Relaxed surfaces of KP (P212121)

Miller indices refer to the conventional cell with roughly a = 6.5 Å, b = 6.0 Å, c = 11.2 Å. A slab's termination, or an adsorbate's site, needn't be the most stable one. Unless it was free, the lattice is the bulk crystal's, which may come from another functional.

A (001) slab (8 K and 8 P atoms), relaxed in r2SCAN+rVV10:
16
Lattice="6.002 0 0 0 6.4654 0 0 0 26.1481" pbc="T T F"
K 2.387 0.779 7.895
P 5.469 0.416 9.11
K 4.089 4.057 9.338
P 0.967 5.34 9.867
P 3.945 1.084 10.616
K 0.924 2.377 11.215
P 2.5 6.006 11.392
K 5.531 5.802 12.702
K 3.472 2.569 13.446
P 0.501 2.773 14.757
K 2.077 5.61 14.933
P 5.058 4.317 15.532
P 2.034 2.107 16.281
K 4.914 0.824 16.81
P 3.534 3.649 17.038
K 0.614 4.012 18.253

A (101) slab (16 K and 16 P atoms), relaxed in r2SCAN+rVV10:
32
Lattice="6.002 0 0 0 12.9486 0 0 0 26.2475" pbc="T T F"
K 4.049 7.137 7.812
K 3.311 2.758 8.561
K 5.111 11.9 8.673
P 1.021 7.232 9.072
P 0.412 1.697 9.402
P 1.999 0.062 9.477
K 2.477 9.888 9.941
P 5.541 8.608 10.124
P 2.554 6.168 10.386
K 5.602 4.857 10.657
P 4.988 1.703 11.114
P 3.441 0.055 11.21
P 4.019 7.54 11.414
K 2.036 2.851 11.936
K 0.495 12.073 12.167
K 0.962 7.609 12.836
K 3.963 10.2 13.412
K 3.496 5.736 14.08
K 5.037 2.009 14.312
P 1.018 10.269 14.834
P 0.44 4.805 15.038
P 1.987 3.158 15.134
K 2.601 0.003 15.591
P 5.555 11.641 15.862
P 2.54 9.2 16.123
K 5.478 7.921 16.307
P 3.413 3.163 16.845
P 5 4.798 16.771
P 4.022 10.577 17.176
K 2.11 5.908 17.574
K 0.31 2.103 17.687
K 1.048 10.672 18.436
